Relaxed structures from a DFT study of a C dangling bond (backed by three Si) near the interface of Al2O3 on 4H-SiC(0001)

They can include metastable forms and reference structures, such as a clean host or a free molecule. Learned potentials proposed many of the starting structures, and made any amorphous part.

A periodic cell (Al100C150H7O162Si150, charge -1), relaxed in HSE06:
569
Lattice="10.6706 11.0892 0 -11.5242 11.0892 0 0.2194 0.2714 24.2736" pbc="T T T"
C -3.348 11.883 0.128
C 7.748 11.867 0.129
C -0.776 3.07 0.231
C -3.783 3.735 0.222
C -4.612 6.649 0.234
C 0.433 8.205 0.213
C -5.513 9.622 0.192
C 5.585 9.614 0.182
C -1.203 14.213 0.22
C -4.227 14.816 0.205
C -7.249 15.515 0.18
C 3.861 15.521 0.192
C -5.026 17.722 0.22
C 0.02 19.267 0.234
C -2.83 19.964 0.238
C 0.051 0.079 0.288
C -7.661 7.511 0.288
C 3.427 7.506 0.284
C -2.425 8.905 0.259
C -8.524 10.464 0.27
C 2.586 10.476 0.276
C -0.373 11.172 0.284
C -6.358 12.595 0.322
C 4.745 12.598 0.326
C -2.002 16.975 0.316
C 2.207 2.326 0.375
C 1.283 5.228 0.369
C -1.639 5.971 0.434
C 1.787 13.427 0.375
C 0.895 16.337 0.426
Si -2.493 2.504 0.798
Si -6.357 6.184 0.778
Si 4.75 6.178 0.764
Si -4.206 8.395 0.801
Si 6.901 8.377 0.777
Si 6.054 11.34 0.808
Si -5.037 11.352 0.81
Si 0.01 12.954 0.841
Si -2.9 13.625 0.779
Si -5.917 14.349 0.847
Si -3.716 16.519 0.846
Si 0.454 1.826 0.89
Si -3.367 5.439 0.91
Si 1.7 7.008 0.87
Si -7.178 9.205 0.907
Si 3.92 9.201 0.903
Si -10.234 9.876 0.884
Si 0.871 9.898 0.89
Si 9.002 10.648 0.851
Si -2.099 10.678 0.857
Si 5.181 14.35 0.853
Si 1.291 18.098 0.912
Si -1.617 18.676 0.937
Si 2.631 4.046 1.001
Si -1.186 7.694 0.992
Si -8.041 12.148 0.983
Si 3.056 12.158 0.99
Si 2.213 15.139 1.021
Si -0.395 4.731 1.059
Si -0.82 15.827 1.1
C -2.498 2.509 2.729
C -6.36 6.218 2.717
C 4.737 6.216 2.703
C -4.193 8.431 2.721
C 6.91 8.425 2.704
C -5.055 11.38 2.73
C 6.042 11.375 2.728
C -2.926 13.606 2.726
C 0.489 1.795 2.783
C 2.615 4.017 2.848
C -3.365 5.462 2.795
C 1.748 6.958 2.777
C -1.217 7.699 2.847
C -7.208 9.201 2.783
C 3.891 9.197 2.778
C -10.186 9.915 2.777
C 0.916 9.917 2.781
C -2.076 10.661 2.757
C 9.022 10.652 2.75
C -8.055 12.137 2.828
C 3.046 12.14 2.834
C 0.064 12.884 2.762
C -5.924 14.349 2.752
C 5.179 14.349 2.759
C -3.784 16.547 2.767
C 1.332 18.058 2.808
C -1.643 18.768 2.819
C -0.381 4.732 2.889
C 2.199 15.104 2.866
C -0.788 15.818 2.928
Si 5.19 7.938 3.349
Si -1.229 1.287 3.391
Si -2.102 4.224 3.434
Si -5.079 4.988 3.393
Si 3.05 5.751 3.411
Si -2.938 7.197 3.409
Si -5.913 7.942 3.362
Si -8.909 8.689 3.422
Si 2.188 8.683 3.41
Si -0.798 9.436 3.417
Si 7.317 10.146 3.37
Si -3.78 10.157 3.378
Si -6.752 10.905 3.414
Si 4.343 10.902 3.413
Si -9.771 11.636 3.417
Si 1.324 11.643 3.412
Si -1.653 12.391 3.385
Si -4.627 13.113 3.362
Si 6.466 13.106 3.367
Si -7.611 13.87 3.431
Si 3.489 13.869 3.442
Si -2.523 15.318 3.429
Si -5.494 16.078 3.371
Si 2.622 16.841 3.429
Si -3.358 18.272 3.39
Si -1.229 20.503 3.4
Si 0.91 3.502 3.461
Si 0.06 6.471 3.462
Si 0.489 14.584 3.469
Si -0.365 17.558 3.47
C -1.227 1.292 5.293
C 0.913 3.503 5.336
C -2.09 4.237 5.32
C -5.076 4.99 5.292
C 3.046 5.736 5.305
C 0.059 6.465 5.337
C -2.939 7.204 5.301
C -5.92 7.943 5.274
C 5.18 7.941 5.263
C -8.906 8.685 5.314
C 2.191 8.68 5.304
C -0.797 9.433 5.305
C -3.786 10.156 5.28
C 7.311 10.154 5.273
C -6.769 10.902 5.302
C 4.328 10.899 5.3
C -9.764 11.638 5.307
C 1.334 11.638 5.305
C -1.651 12.385 5.292
C -4.64 13.113 5.274
C 6.457 13.111 5.276
C -7.621 13.86 5.315
C 3.48 13.859 5.325
C 0.493 14.586 5.346
C -2.516 15.327 5.32
C -5.5 16.079 5.279
C 2.621 16.825 5.321
C -0.365 17.558 5.346
C -3.363 18.291 5.291
C -1.225 20.517 5.296
Si 0.481 1.776 5.934
Si 2.623 4.007 5.934
Si -0.377 4.736 5.943
Si -3.368 5.48 5.924
Si -6.344 6.225 5.929
Si 4.756 6.223 5.915
Si 1.767 6.958 5.941
Si -1.23 7.705 5.926
Si -4.218 8.437 5.917
Si 6.882 8.432 5.908
Si -7.196 9.176 5.924
Si 3.902 9.171 5.916
Si 0.912 9.913 5.927
Si -2.083 10.661 5.915
Si 9.014 10.654 5.911
Si -5.062 11.39 5.911
Si 6.035 11.386 5.91
Si -8.054 12.132 5.923
Si 3.044 12.13 5.925
Si 0.056 12.864 5.938
Si -2.942 13.606 5.922
Si 8.154 13.603 5.925
Si -5.908 14.355 5.912
Si 5.189 14.353 5.921
Si 2.197 15.093 5.944
Si -0.801 15.824 5.941
Si -3.793 16.569 5.916
Si 1.34 18.05 5.95
Si -1.658 18.792 5.924
Si 0.481 21.001 5.929
C 0.484 1.776 7.818
C 2.621 4.003 7.82
C -0.376 4.735 7.825
C -3.358 5.487 7.806
C 4.753 6.224 7.807
C 1.764 6.949 7.825
C -1.229 7.707 7.803
C -4.222 8.437 7.806
C 6.875 8.437 7.799
C -7.203 9.176 7.82
C 3.894 9.174 7.813
C 0.914 9.904 7.813
C -2.087 10.66 7.802
C 9.01 10.659 7.799
C -5.073 11.386 7.798
C 6.023 11.385 7.796
C -8.056 12.134 7.806
C 3.042 12.133 7.809
C 0.059 12.863 7.822
C -2.948 13.607 7.813
C 8.148 13.607 7.815
C -5.907 14.359 7.802
C 5.19 14.359 7.81
C 2.196 15.092 7.83
C -0.801 15.824 7.827
C -3.784 16.577 7.801
C 4.327 17.314 7.819
C 1.338 18.04 7.834
C -1.657 18.797 7.803
C 0.485 20.994 7.814
Si -0.811 3.002 8.434
Si -1.654 5.988 8.441
Si 3.47 7.45 8.448
Si 0.478 8.178 8.446
Si -2.517 8.934 8.435
Si 8.58 8.933 8.432
Si -8.484 10.415 8.45
Si 2.615 10.413 8.448
Si -0.37 11.132 8.432
Si -3.38 11.88 8.436
Si 7.717 11.878 8.435
Si -6.343 12.631 8.419
Si 4.754 12.629 8.423
Si -9.328 13.366 8.443
Si 1.77 13.365 8.449
Si -1.237 14.091 8.432
Si -4.206 14.868 8.45
Si -7.191 15.586 8.433
Si 3.906 15.586 8.443
Si -2.081 17.077 8.439
Si -5.06 17.8 8.446
Si 0.05 19.268 8.45
Si -0.799 22.222 8.431
Si 1.334 5.224 8.456
Si -4.633 6.711 8.454
Si -5.497 9.664 8.457
Si 5.6 9.662 8.452
Si 6.89 14.867 8.456
Si 0.907 16.314 8.462
Si 3.042 18.541 8.457
C -0.827 2.988 10.313
C -1.639 6.005 10.312
C -4.629 6.707 10.338
C 3.457 7.445 10.345
C 0.484 8.164 10.338
C -2.524 8.941 10.312
C 8.573 8.942 10.31
C -0.368 11.118 10.315
C -3.405 11.874 10.333
C 7.69 11.874 10.331
C -6.345 12.644 10.292
C 4.75 12.644 10.295
C -1.252 14.077 10.311
C -7.191 15.58 10.328
C 3.905 15.58 10.339
C -2.065 17.095 10.312
C -5.057 17.796 10.33
C 0.057 19.257 10.344
C -0.796 22.209 10.314
C 1.33 5.206 10.362
C -5.51 9.658 10.363
C 5.586 9.657 10.357
C -8.487 10.429 10.355
C 2.611 10.427 10.354
C -9.324 13.373 10.353
C 1.773 13.373 10.36
C -4.197 14.891 10.367
C 6.896 14.891 10.373
C 0.903 16.298 10.369
C 3.031 18.537 10.355
Si 0.476 1.765 10.896
Si 2.63 4.006 10.94
Si -0.409 4.727 10.936
Si 4.766 6.223 10.935
Si 0.908 9.881 10.946
Si -2.098 10.659 10.902
Si 8.997 10.66 10.9
Si 0.048 12.853 10.896
Si -2.966 13.595 10.894
Si 8.127 13.595 10.896
Si -5.896 14.359 10.913
Si 5.197 14.357 10.924
Si -0.837 15.816 10.937
Si 4.34 17.313 10.943
Si 0.481 20.975 10.95
Si -3.309 5.548 11.032
Si 1.754 6.922 10.96
Si -1.24 7.727 10.955
Si -4.221 8.425 10.992
Si 6.875 8.424 10.987
Si -7.219 9.171 10.956
Si 3.878 9.167 10.95
Si -5.12 11.386 10.976
Si 5.975 11.385 10.974
Si -8.032 12.16 10.954
Si 3.064 12.158 10.958
Si 2.201 15.097 10.951
Si -3.736 16.638 11.027
Si 1.327 18.015 10.968
Si -1.667 18.817 10.955
H 0.502 1.719 12.37
H 4.737 6.196 12.425
H 0.066 12.808 12.372
H 4.314 17.288 12.434
O -0.526 4.66 12.518
O -2.024 10.739 12.535
O 9.069 10.743 12.534
O -0.954 15.742 12.518
O 2.789 4.023 12.621
O 1.832 6.875 12.622
O -1.353 7.904 12.607
O -4.186 8.29 12.59
O 6.91 8.29 12.584
O -7.343 9.267 12.607
O 3.754 9.258 12.6
O 0.882 9.677 12.588
O -5.351 11.438 12.606
O 5.743 11.436 12.602
O -7.887 12.257 12.632
O 3.206 12.251 12.636
O -3.081 13.532 12.558
O 8.002 13.536 12.559
O -5.902 14.286 12.586
O 5.182 14.282 12.6
O 2.357 15.115 12.634
O 1.406 17.973 12.632
O -1.778 18.997 12.608
O 0.46 20.781 12.594
O -3.096 5.717 12.66
O -3.529 16.81 12.653
Al -2.984 7.436 13.549
Al -6.856 10.838 13.474
Al 4.243 10.824 13.469
Al -7.487 14.008 13.545
Al -3.415 18.519 13.545
Al 3.591 14 13.563
Al -1.739 4.1 13.656
Al 1.996 8.487 13.669
Al -0.935 9.44 13.682
Al -1.961 12.135 13.745
Al 9.12 12.136 13.749
Al -4.614 13.455 13.749
Al -2.16 15.181 13.662
Al 1.582 19.585 13.674
Al -1.374 20.535 13.682
Al 6.473 13.464 13.755
Al 2.549 5.418 13.929
Al 2.115 16.509 13.945
O -0.779 2.615 14.129
O -1.198 13.702 14.15
O -0.619 11.121 14.399
O 10.452 11.121 14.415
O -3.361 3.783 14.585
O -2.402 8.914 14.611
O -8.381 10.135 14.6
O 2.704 10.138 14.583
O -3.568 12.119 14.598
O 7.511 12.13 14.601
O -6.385 13.05 14.633
O -3.782 14.866 14.58
O -2.835 19.999 14.605
O 3.932 4.394 14.724
O 2.863 7.079 14.719
O 4.693 13.05 14.656
O 3.489 15.482 14.749
O 2.436 18.172 14.733
O 0.464 8.771 14.768
O 0.047 19.898 14.777
Al -10.031 11.019 14.877
Al 1.085 11.048 14.878
O -9.524 12.734 14.89
O 1.59 12.763 14.897
O 1.263 4.538 14.95
O -1.327 5.217 15.048
O 0.828 15.639 14.969
O -1.757 16.311 15.04
Al 0.696 2.786 15.055
O 5.143 10.447 15.111
O -5.963 10.489 15.146
Al 0.272 13.889 15.081
O -3.461 6.827 15.233
O -3.895 17.913 15.226
Al -3.129 5.149 15.714
Al -3.559 16.235 15.714
Al -4.419 11.194 15.781
Al 6.646 11.2 15.772
Al 0.144 5.481 15.974
Al 3.81 9.617 16.048
Al -0.301 16.58 15.989
Al -7.289 9.621 16.073
Al -2.948 8.393 16.219
Al -6.791 12.46 16.24
Al -3.395 19.492 16.209
Al 4.269 12.502 16.274
Al -7.091 15.478 16.415
Al 3.983 15.485 16.444
Al 2.825 7.165 16.478
Al 2.39 18.256 16.492
O -0.156 2.398 16.633
O 0.961 6.892 16.612
Al 0.365 8.624 16.598
O -10.533 10.67 16.63
O 0.57 10.674 16.618
O 0.522 17.996 16.605
Al -0.074 19.719 16.611
O -0.563 13.494 16.667
O -6.58 8.009 16.826
O 4.508 8.011 16.814
O 2.292 8.885 16.83
O -5.305 15.466 16.757
O 5.768 15.46 16.77
O -8.796 8.887 16.86
O -3.741 10.022 16.895
O 7.35 10.039 16.88
O -5.131 12.479 16.89
O 5.939 12.485 16.897
O -7.641 11.122 17.035
O 3.463 11.115 17.004
O -7.486 13.857 17.13
O -1.398 8.471 17.153
O 3.566 13.878 17.184
O -1.844 19.546 17.153
O -2.221 5.076 17.313
O 3.239 5.532 17.254
O -2.625 16.189 17.307
O 2.794 16.632 17.292
Al 0.22 0.953 17.559
O 0.339 4.706 17.631
Al -0.188 12.037 17.578
O -0.087 15.813 17.647
O -3.813 7.456 17.708
Al -4.686 14.042 17.699
Al 6.405 14.043 17.705
O -4.261 18.569 17.684
Al -1.07 3.575 17.751
Al 1.921 10.44 17.847
Al -1.49 14.678 17.782
Al -9.196 10.441 17.87
O -3.003 13.739 18.09
O 8.089 13.728 18.087
Al -5.475 7.79 18.203
Al 5.605 7.797 18.196
Al -2.896 17.619 18.328
Al 1.872 5.168 18.412
Al -2.468 6.483 18.362
O -9.696 12.191 18.375
O 1.418 12.16 18.38
O 9.634 11.242 18.524
O -1.447 11.255 18.55
Al 1.428 16.259 18.456
O 0.573 9.068 18.626
Al -8.256 13.195 18.575
Al 2.787 13.227 18.644
O 0.144 20.145 18.614
Al -3.985 10.325 18.684
Al 7.111 10.328 18.667
O -5.568 9.492 18.888
O 5.532 9.498 18.877
Al -1.205 9.073 18.986
Al -1.635 20.191 18.992
O -0.477 2.627 19.234
O 2.366 3.552 19.197
O 2.709 9.969 19.327
O -0.923 13.757 19.287
O 1.873 14.657 19.283
O -1.287 7.244 19.418
O -8.446 10.012 19.388
Al -2.384 12.571 19.412
Al 8.708 12.558 19.398
O -5.389 14.551 19.356
O 5.727 14.558 19.371
O -1.722 18.348 19.424
O -5.73 6.469 19.515
O 5.315 6.478 19.499
O -4.163 11.915 19.539
O 6.926 11.913 19.543
O -6.939 12.266 19.482
O 4.143 12.287 19.497
O -2.917 9.314 19.609
O 8.172 9.322 19.597
O 1.685 6.43 19.677
Al -6.817 10.453 19.694
Al 4.301 10.479 19.677
O -3.467 16.662 19.707
O 1.255 17.539 19.713
O -2.963 5.511 19.765
Al 1.77 8.429 19.847
Al 1.337 19.486 19.841
Al -5.1 16.22 19.927
Al -4.621 5.124 19.955
Al 1 2.841 20.116
Al 0.481 14.033 20.276
Al -5.625 13.137 20.453
Al 5.473 13.151 20.466
O -7.705 8.143 20.593
O 3.345 8.114 20.644
Al -1.663 6.301 20.928
Al -2.19 17.391 20.892
O -1.323 20.835 20.897
O -0.905 9.7 20.957
O -10.021 12.46 21.045
Al -6.664 6.901 21.058
Al 4.414 6.887 21.072
O 1.059 12.504 21.081
O 0.673 4.182 21.197
O -1.926 12.235 21.205
O 9.172 12.265 21.201
O 0.151 15.379 21.302
Al 1.5 5.818 21.429
Al -2.595 9.195 21.414
Al 8.526 9.215 21.395
O 4.506 10.317 21.437
O 1.359 9.136 21.52
O -6.608 10.32 21.455
Al -0.383 11.362 21.496
Al 10.704 11.362 21.504
Al 1.099 16.89 21.465
O 3.404 5.467 21.61
O -7.124 13.639 21.607
O 3.994 13.656 21.612
O 3.022 16.56 21.593
O 0.906 20.028 21.554
O -0.069 6.868 21.73
O -2.825 7.402 21.701
O -3.291 18.541 21.672
O -4.644 5.152 21.789
O -4.351 13.418 21.788
O 6.77 13.436 21.797
O -5.152 16.243 21.762
O -0.596 17.817 21.794
O -5.368 7.879 21.861
O 5.702 7.87 21.87
O -2.437 15.854 21.947
O -1.847 4.704 22.023
O -3.848 10.363 21.972
O 7.266 10.366 21.972
Al -8.102 9.305 22.052
Al 3.019 9.335 22.057
Al -8.559 12.529 22.136
Al 2.548 12.553 22.142
Al -3.276 12.038 22.39
Al 7.821 12.039 22.388
Al -3.437 3.963 22.528
Al -0.014 8.564 22.533
Al -5.362 9.596 22.502
Al 5.751 9.588 22.489
Al -3.927 15.049 22.512
Al -4.209 6.79 22.578
Al -7.583 15.153 22.621
Al 3.521 15.167 22.636
Al -4.636 17.874 22.565
Al -0.447 19.482 22.608
Al -0.257 4.212 22.745
Al -0.9 15.897 22.904
O -8.378 10.945 23.037
O 2.764 10.98 23.05
O -7.551 8.058 23.149
O -1.758 9.123 23.131
O -0.053 11.315 23.146
O -2.132 20.232 23.106
O 2.604 2.813 23.194
O 1.216 5.267 23.23
O 3.511 8.06 23.151
O -11.147 11.49 23.15
O 2.211 13.924 23.201
O 0.886 16.48 23.278
H -6.161 12.861 23.502
H 4.935 12.868 23.506
H -1.366 6.291 23.62
